Relaxed point defects in SSe2Mg3 (Immm)

Each is one defect in a periodic cell, named by the atoms that it adds and removes. Nearby atoms may have rearranged, and its site needn't be the most stable one. Unless it was free, the lattice is the bulk crystal's, which may come from another functional.

Mg in place of one Se atom (Mg28S9Se17, charge +3, atomic moments summing to 0.3 μB), loosely relaxed in r2SCAN+rVV10:
54
Lattice="-11.3748 0 0 -5.6874 -5.6976 -8.06 -5.6874 -5.6976 8.06" pbc="T T T"
Se -15.147 -7.587 -5.369
Se -7.591 -7.578 -5.363
Mg -13.255 -5.704 -5.356
Mg -9.486 -5.703 -5.348
Mg -5.682 -5.676 -5.338
Mg -11.374 -7.222 -3.036
Se -17.058 -9.471 -2.656
Mg -15.211 -7.433 -2.689
Mg -7.54 -7.434 -2.683
S -13.262 -5.652 -2.666
S -5.689 -5.652 -2.691
S -9.488 -5.649 -2.664
Mg -15.165 -3.855 -2.688
Mg -7.585 -3.853 -2.691
Mg -11.374 -3.806 -2.687
Se -5.686 -1.93 -2.689
Se -13.226 -9.357 -2.495
Se -9.533 -9.35 -2.492
Mg -11.381 -8.902 -0.725
S -11.364 -11.265 0.033
Mg -17.069 -9.612 0.001
Se -7.591 -7.552 0.023
Se -15.16 -7.54 0.024
Mg -5.689 -5.653 0.001
Mg -13.354 -5.579 0.005
Mg -9.389 -5.583 0.011
Se -11.372 -3.831 0.01
Se -7.563 -3.781 -0.009
Se -3.807 -3.779 -0.004
Mg -5.685 -1.919 -0.043
Mg -9.458 -1.826 0.008
Mg -1.91 -1.825 0.014
S -7.461 -0.133 -0.024
S -3.906 -0.133 -0.01
Mg -20.307 -9.756 0.157
Mg -13.843 -9.735 0.162
Se -13.247 -9.42 2.631
Se -9.488 -9.431 2.646
Se -5.68 -1.946 2.602
Se -17.057 -9.489 2.676
Mg -15.187 -7.457 2.72
Mg -7.551 -7.463 2.721
S -13.249 -5.677 2.681
S -9.49 -5.683 2.679
S -5.685 -5.635 2.744
Mg -15.151 -3.87 2.665
Mg -11.368 -3.85 2.709
Mg -7.588 -3.872 2.664
Mg -11.368 -7.452 2.818
Mg -17.06 -5.728 5.326
Se -15.154 -7.553 5.39
Se -7.592 -7.557 5.396
Mg -13.226 -5.711 5.369
Mg -9.519 -5.715 5.375

Mg in place of one Se atom (Mg28S9Se17, charge +1, atomic moments summing to 0.3 μB), loosely relaxed in r2SCAN+rVV10:
54
Lattice="-11.3748 0 0 -5.6874 -5.6976 -8.06 -5.6874 -5.6976 8.06" pbc="T T T"
Se -15.16 -7.561 -5.391
Se -11.377 -7.607 -5.356
Se -7.583 -7.561 -5.398
Mg -13.273 -5.677 -5.363
Mg -9.487 -5.683 -5.36
Mg -5.692 -5.674 -5.405
Se -17.05 -9.473 -2.669
Se -13.263 -9.477 -2.657
Mg -15.16 -7.482 -2.704
Mg -11.337 -7.51 -2.719
Mg -7.575 -7.491 -2.719
S -13.252 -5.695 -2.681
S -9.474 -5.68 -2.687
S -5.681 -5.675 -2.718
Mg -15.159 -3.892 -2.712
Mg -11.377 -3.881 -2.699
Mg -7.58 -3.889 -2.711
Se -9.474 -1.911 -2.702
Se -5.689 -1.916 -2.632
Mg -20.611 -9.805 -0.139
Mg -13.526 -9.839 -0.063
Mg -17.061 -9.598 -0.003
Se -15.112 -7.62 -0.014
Se -7.62 -7.587 -0.032
Mg -17.05 -5.711 -0.02
Mg -9.424 -5.588 -0.006
Se -15.155 -3.819 0.002
Se -11.365 -3.793 0.002
Se -7.555 -3.788 0.002
Mg -5.681 -1.885 0.041
Mg -9.481 -1.837 -0.014
Mg -1.892 -1.847 -0.021
S -7.526 -0.078 -0.017
S -3.87 -0.098 -0.004
Mg -13.259 -5.656 0.075
Mg -11.302 -7.983 0.305
Se -9.55 -9.393 2.546
Se -13.246 -9.426 2.58
Se -17.073 -9.482 2.666
Mg -15.176 -7.466 2.679
Mg -7.589 -7.469 2.664
S -5.699 -5.69 2.669
S -13.309 -5.614 2.743
S -9.472 -5.629 2.694
Mg -15.178 -3.868 2.688
Mg -7.579 -3.867 2.699
Mg -11.382 -3.825 2.699
Mg -11.43 -7.271 2.951
Se -7.597 -7.607 5.348
Mg -5.683 -5.693 5.34
Se -15.144 -3.797 5.339
Mg -13.273 -5.683 5.355
Mg -9.476 -5.69 5.356
S -5.707 -5.683 8.017

Mg in place of one Se atom (Mg28S9Se17, charge -1, atomic moments summing to 0.3 μB), loosely relaxed in r2SCAN+rVV10:
54
Lattice="-11.3748 0 0 -5.6874 -5.6976 -8.06 -5.6874 -5.6976 8.06" pbc="T T T"
Se -15.155 -7.563 -5.366
Se -11.379 -7.596 -5.364
Se -7.579 -7.579 -5.387
Mg -9.481 -5.674 -5.353
Mg -5.702 -5.664 -5.418
Se -7.627 -3.807 -5.364
Mg -13.292 -5.656 -5.339
Se -17.038 -9.468 -2.668
Mg -15.117 -7.498 -2.661
Mg -11.242 -7.537 -2.684
Mg -7.582 -7.498 -2.698
S -17.03 -5.692 -2.71
S -13.235 -5.705 -2.672
S -9.427 -5.656 -2.731
Mg -15.142 -3.908 -2.733
Mg -11.363 -3.907 -2.676
Mg -7.571 -3.903 -2.715
Se -9.482 -1.916 -2.695
Mg -20.77 -9.721 -0.159
Mg -13.365 -9.751 -0.006
Mg -17.053 -9.563 0.007
Se -18.936 -7.589 -0.027
Se -15.162 -7.618 0.008
Mg -17.05 -5.731 -0.018
Mg -9.517 -5.694 -0.034
Se -15.142 -3.827 -0.005
Se -7.569 -3.798 -0.005
Se -11.354 -3.747 0.013
Mg -9.484 -1.835 0.001
Mg -5.681 -1.844 -0.003
Mg -1.882 -1.844 -0.024
S -11.383 -0.098 -0.032
S -7.563 -0.025 -0.022
S -3.821 -0.048 -0.01
Mg -11.389 -7.811 0.089
Mg -13.198 -5.693 0.244
Se -9.539 -9.42 2.568
Mg -7.619 -7.47 2.646
Se -17.089 -9.478 2.682
Mg -15.16 -7.483 2.686
S -5.703 -5.7 2.678
S -9.457 -5.621 2.701
Mg -15.205 -3.865 2.682
Mg -11.375 -3.85 2.701
Mg -7.592 -3.885 2.704
Mg -11.514 -7.292 2.751
S -13.367 -5.573 2.835
Se -18.966 -7.616 5.336
Mg -9.461 -5.684 5.327
Se -15.111 -3.836 5.29
Se -11.368 -7.601 5.357
Mg -13.266 -5.689 5.386
Mg -5.678 -5.689 5.364
Se -7.586 -3.816 5.367

One Se vacancy (Mg72S24Se47, charge +2), relaxed in r2SCAN+rVV10:
143
Lattice="11.3748 0 -10.7467 11.3748 0 10.7467 0 -11.3952 -10.7467" pbc="T T T"
S 7.594 -11.383 -16.129
S 11.375 -11.385 -16.125
S 15.156 -11.383 -16.129
Mg 9.474 -9.598 -16.104
Mg 13.276 -9.598 -16.104
Se 11.375 -7.605 -16.026
Se 5.671 -9.488 -13.427
Se 9.473 -9.494 -13.421
Se 13.277 -9.494 -13.421
Se 17.079 -9.487 -13.427
Mg 7.582 -7.501 -13.431
Mg 11.375 -7.497 -13.381
Mg 15.167 -7.501 -13.431
S 9.472 -5.691 -13.413
S 13.278 -5.691 -13.414
Mg 11.375 -3.891 -13.429
Mg 2.054 -9.773 -10.746
Mg 20.696 -9.773 -10.746
Mg 5.713 -9.6 -10.746
Mg 9.473 -9.603 -10.746
Mg 13.276 -9.603 -10.746
Mg 17.036 -9.6 -10.746
Se 7.555 -7.607 -10.746
Se 11.375 -7.608 -10.746
Se 15.195 -7.607 -10.746
Mg 5.692 -5.703 -10.746
Mg 9.468 -5.694 -10.746
Mg 13.282 -5.694 -10.746
Mg 17.057 -5.703 -10.746
Se 11.375 -3.781 -10.746
Se 5.671 -9.488 -8.066
Se 9.473 -9.494 -8.071
Se 13.277 -9.494 -8.072
Se 17.079 -9.488 -8.066
Se 1.844 -9.433 -8.122
Se 20.906 -9.433 -8.122
Mg 3.8 -7.5 -8.052
Mg 7.582 -7.501 -8.061
Mg 11.375 -7.497 -8.112
Mg 15.167 -7.501 -8.061
Mg 18.949 -7.5 -8.052
S 5.672 -5.698 -8.068
S 9.472 -5.691 -8.079
S 13.278 -5.691 -8.079
S 17.077 -5.698 -8.068
Mg 7.577 -3.891 -8.066
Mg 11.375 -3.892 -8.063
Mg 15.172 -3.891 -8.066
Se 9.476 -1.892 -8.063
Se 13.273 -1.892 -8.064
Mg 11.375 -0.006 -8.047
Se 11.375 -7.605 -5.467
S 7.594 -11.383 -5.364
S 11.375 -11.385 -5.367
S 15.156 -11.383 -5.364
Mg 5.687 -9.585 -5.373
Mg 9.474 -9.598 -5.388
Mg 13.276 -9.598 -5.388
Mg 17.062 -9.585 -5.373
Se 3.781 -7.604 -5.374
Se 7.594 -7.604 -5.372
Se 15.155 -7.604 -5.372
Se 18.969 -7.604 -5.374
Mg 5.687 -5.701 -5.373
Mg 9.47 -5.688 -5.423
Mg 13.279 -5.688 -5.422
Mg 17.062 -5.701 -5.373
Se 3.786 -3.798 -5.374
Se 7.589 -3.798 -5.372
Se 11.375 -3.801 -5.376
Se 15.16 -3.798 -5.372
Se 18.964 -3.798 -5.374
Mg 5.687 -1.8 -5.373
Mg 9.481 -1.804 -5.373
Mg 13.268 -1.804 -5.373
Mg 17.062 -1.8 -5.373
Mg 1.905 -5.688 -5.324
Mg 20.845 -5.688 -5.324
Mg 11.375 -7.48 -2.935
Mg 7.574 -7.5 -2.694
Mg 15.175 -7.5 -2.693
S 5.703 -5.698 -2.678
S 17.047 -5.698 -2.678
Mg 3.797 -3.891 -2.68
Mg 7.57 -3.881 -2.704
Mg 11.375 -3.886 -2.697
Mg 15.179 -3.881 -2.704
Mg 18.952 -3.891 -2.68
Se 1.898 -1.892 -2.682
Se 5.689 -1.903 -2.701
Se 9.481 -1.921 -2.68
Se 13.269 -1.921 -2.68
Se 17.06 -1.903 -2.701
Se 20.851 -1.892 -2.682
Mg 3.797 -0.005 -2.713
Mg 7.583 0.001 -2.679
Mg 11.375 -0.001 -2.685
Mg 15.167 0 -2.679
Mg 18.952 -0.005 -2.712
Se 9.531 -9.433 -2.624
Se 13.219 -9.433 -2.624
S 9.521 -5.734 -2.626
S 13.228 -5.734 -2.627
S 11.375 -11.328 0
Se 7.698 -7.603 0
Se 15.051 -7.603 0
Mg 9.318 -5.531 0
Mg 13.432 -5.531 0
Se 11.375 -3.908 0
Se 3.796 -3.791 0
Se 18.954 -3.792 0
Se 7.529 -3.734 0
Se 15.22 -3.735 0
Mg 1.894 -1.842 0
Mg 5.686 -1.801 0
Mg 9.47 -1.78 0
Mg 13.28 -1.78 0
Mg 17.064 -1.801 0.001
Mg 20.855 -1.842 0
S 3.837 -0.046 0
S 7.581 -0.002 0
S 11.375 -0.03 0
S 15.168 -0.002 0
S 18.913 -0.045 0
S 9.521 -5.734 2.627
S 13.228 -5.734 2.627
Mg 7.57 -3.881 2.705
Mg 11.375 -3.886 2.698
Mg 15.179 -3.881 2.705
Se 5.689 -1.903 2.702
Se 9.481 -1.921 2.681
Se 13.269 -1.921 2.681
Se 17.06 -1.903 2.702
Mg 3.798 -0.005 2.714
Mg 7.583 0.001 2.68
Mg 11.375 -0.001 2.685
Mg 15.166 0.001 2.68
Mg 18.952 -0.005 2.713
Mg 11.375 -7.48 2.936
Se 11.375 -3.801 5.377
Mg 9.481 -1.804 5.374
Mg 13.268 -1.804 5.374
Mg 11.375 -0.006 8.048

One Mg vacancy (Mg71S24Se48, charge -2), relaxed in r2SCAN+rVV10:
143
Lattice="11.3748 0 -10.7467 11.3748 0 10.7467 0 -11.3952 -10.7467" pbc="T T T"
Mg 11.371 -11.39 -18.815
Mg 9.481 -9.591 -16.121
Mg 13.271 -9.586 -16.123
Se 11.361 -7.62 -16.117
Se 5.694 -9.495 -13.45
Mg 3.797 -11.39 -13.425
Se 9.479 -9.487 -13.431
Se 13.271 -9.487 -13.436
Se 17.063 -9.487 -13.431
Mg 7.569 -7.501 -13.428
Mg 11.372 -7.501 -13.443
Mg 15.171 -7.502 -13.442
S 9.479 -5.698 -13.437
S 13.271 -5.698 -13.441
Mg 11.371 -3.894 -13.443
S 11.381 -11.376 -10.747
S 15.161 -11.376 -10.747
Mg 5.656 -9.559 -10.747
Mg 9.473 -9.596 -10.747
Mg 13.271 -9.602 -10.747
Mg 17.069 -9.596 -10.747
Mg 20.887 -9.559 -10.747
Mg 1.896 -9.508 -10.747
Se 3.838 -7.662 -10.747
Se 7.599 -7.592 -10.747
Se 11.381 -7.6 -10.747
Se 15.161 -7.6 -10.747
Se 18.942 -7.592 -10.747
Mg 9.479 -5.698 -10.747
Mg 13.271 -5.698 -10.747
Se 7.599 -3.803 -10.747
Se 11.381 -3.795 -10.747
S 11.381 -0.019 -10.747
Mg 3.797 -11.39 -8.069
Se 1.896 -9.505 -8.051
Se 9.479 -9.487 -8.063
Se 13.271 -9.487 -8.058
Se 17.063 -9.487 -8.063
Mg 3.737 -7.457 -8.119
Mg 7.57 -7.501 -8.066
Mg 11.372 -7.502 -8.051
Mg 15.171 -7.502 -8.052
Mg 18.973 -7.501 -8.066
S 5.692 -5.698 -8.054
S 9.479 -5.698 -8.057
S 13.271 -5.698 -8.053
S 17.063 -5.698 -8.057
Mg 7.569 -3.894 -8.066
Mg 11.372 -3.894 -8.051
Mg 15.171 -3.893 -8.052
Se 9.479 -1.909 -8.063
Se 13.271 -1.908 -8.058
Se 5.694 -9.495 -8.044
Se 20.848 -9.495 -8.044
Mg 5.686 -9.591 -5.375
Mg 9.481 -9.591 -5.373
Mg 13.271 -9.586 -5.371
Mg 17.061 -9.591 -5.373
Se 3.806 -7.62 -5.37
Se 7.583 -7.599 -5.374
Se 11.361 -7.62 -5.377
Se 15.181 -7.62 -5.377
Se 18.958 -7.599 -5.374
Mg 1.896 -5.698 -5.387
Mg 5.677 -5.698 -5.384
Mg 9.49 -5.698 -5.363
Mg 13.271 -5.698 -5.361
Mg 17.052 -5.698 -5.363
Mg 20.865 -5.698 -5.385
Se 3.806 -3.775 -5.37
Se 7.584 -3.797 -5.374
Se 11.361 -3.775 -5.377
Se 15.181 -3.775 -5.377
Se 18.958 -3.797 -5.374
Mg 5.686 -1.804 -5.375
Mg 9.481 -1.804 -5.373
Mg 13.271 -1.81 -5.371
Mg 17.061 -1.804 -5.373
S 7.583 0 -5.374
S 11.377 0 -5.374
S 15.165 0 -5.374
S 13.271 -5.698 -2.844
Mg 11.371 -11.39 -2.679
Se 9.474 -9.495 -2.704
Se 13.271 -9.505 -2.697
Mg 7.598 -7.501 -2.681
S 5.688 -5.698 -2.691
S 9.476 -5.698 -2.694
S 17.067 -5.698 -2.694
Mg 3.796 -3.894 -2.696
Mg 7.598 -3.894 -2.681
Mg 18.944 -3.894 -2.681
Se 1.896 -1.908 -2.69
Se 5.688 -1.909 -2.684
Se 9.473 -1.901 -2.704
Se 13.271 -1.89 -2.697
Se 17.069 -1.901 -2.704
Se 20.854 -1.909 -2.685
Mg 7.584 0 -2.682
Mg 11.371 -0.006 -2.679
Mg 15.172 -0.006 -2.678
Mg 18.958 0 -2.682
Mg 11.431 -7.457 -2.629
Mg 15.111 -7.457 -2.628
Mg 11.431 -3.938 -2.628
Mg 15.111 -3.938 -2.628
Se 11.329 -7.662 -0.001
Mg 5.688 -5.698 0
Mg 9.558 -5.698 -0.001
Mg 16.984 -5.698 -0.001
Se 3.786 -3.795 0
Se 7.568 -3.803 0
Se 11.329 -3.733 -0.001
Se 15.213 -3.734 0
Mg 13.271 -1.888 0
Mg 1.896 -1.793 0
Mg 5.694 -1.799 0
Mg 9.512 -1.836 0
Mg 17.031 -1.836 0
Mg 20.848 -1.799 0
S 3.786 -0.02 0
S 7.584 0 0
S 18.959 0 0
Mg 11.431 -7.457 2.628
Mg 11.431 -3.938 2.628
Mg 15.111 -3.938 2.628
S 9.476 -5.698 2.693
Mg 7.598 -3.894 2.681
Se 5.688 -1.909 2.683
Se 9.474 -1.901 2.703
Se 13.271 -1.89 2.696
Se 17.069 -1.901 2.703
Mg 7.584 0 2.681
Mg 11.371 -0.006 2.678
Mg 15.172 -0.006 2.678
Mg 18.959 0 2.681
S 13.271 -5.698 2.843
Se 11.361 -3.775 5.376
Mg 9.481 -1.804 5.372
Mg 13.271 -1.81 5.371
S 7.583 0 5.373
S 11.377 0 5.373
S 15.165 0 5.373
